Relaxed structures from a DFT study of the aqueous cleavage of the Sn-O bond of Sn(OH)3-OSn(OH)3 (a cluster model of SnO2) by HF; no further explicit waters

They can include metastable forms and fragments. Learned potentials proposed many of the starting structures.

The reactants' complex (1 F, 7 H, 7 O and 2 Sn atoms, singlet), relaxed in B3LYP-D4 in a continuum of water:
17
pbc="F F F"
O 2.34 -1.466 -2.352
Sn 1.25 -0.334 -1.17
O 0.079 0.72 -2.411
O 2.308 0.844 0.015
O -0.081 -1.318 -0.1
Sn -0.987 -0.555 1.486
O -2.622 0.415 0.963
O -1.636 -1.941 2.729
O 0.46 0.614 2.212
F -2.055 1.56 -1.547
H 3.029 -1.94 -1.854
H 0.558 1.378 -2.945
H 1.809 0.934 0.86
H -2.48 0.85 0.095
H -0.906 -2.368 3.21
H 0.111 1.372 2.712
H -1.178 1.233 -1.903

The products' complex (1 F, 7 H, 7 O and 2 Sn atoms, singlet), relaxed in B3LYP-D4 in a continuum of water:
17
pbc="F F F"
O -0.749 -0.85 1.8
Sn -0.69 -1.811 0.057
O -1.156 -3.726 0.126
O -1.911 -0.823 -1.138
O 1.215 -1.643 -0.495
Sn 0.648 2.172 -0.094
O 2.062 0.981 -0.759
O -0.095 1.828 1.687
O 1.072 4.083 -0.213
F -0.884 1.828 -1.316
H -0.254 -1.311 2.499
H -2.104 -3.858 0.306
H -1.615 0.106 -1.248
H 1.78 0.032 -0.678
H -0.325 0.865 1.771
H 1.419 -2.164 -1.291
H 1.586 4.288 -1.015

An intermediate (1 F, 7 H, 7 O and 2 Sn atoms, singlet), relaxed in B3LYP-D4 in a continuum of water:
17
pbc="F F F"
O -0.76 0.954 1.82
Sn 0.902 -0.163 1.736
O 2.502 0.827 2.334
O 0.914 -1.686 2.99
O 0.979 -0.687 -0.153
Sn -0.064 -0.128 -1.744
O -1.834 0.424 -0.508
O -1.343 -1.424 -2.534
O -0.058 1.812 -2.17
F 1.433 -0.603 -2.999
H -1.224 0.901 2.674
H 2.661 1.614 1.785
H 0.213 -2.328 2.784
H -2.496 -0.286 -0.446
H -0.921 -1.926 -3.251
H 0.686 2.027 -2.757
H -1.59 0.674 0.437

An intermediate (1 F, 7 H, 7 O and 2 Sn atoms, singlet), relaxed in B3LYP-D4 in a continuum of water:
17
pbc="F F F"
O 1.484 3.308 -0.339
Sn 0.201 1.886 -0.784
O -1.501 2.872 -0.762
O 0.565 0.745 -2.339
O 0.21 0.493 0.713
Sn -0.204 -1.667 0.706
O 0.861 -1.674 2.382
O -2.154 -1.29 0.712
O 0.76 -1.642 -1.045
F -0.545 -3.644 0.682
H 2.405 2.994 -0.387
H -2.239 2.326 -1.088
H 0.661 -0.189 -2.007
H 0.241 0.873 1.61
H -2.316 -0.332 0.704
H 0.672 -2.488 -1.516
H 0.899 -2.57 2.757
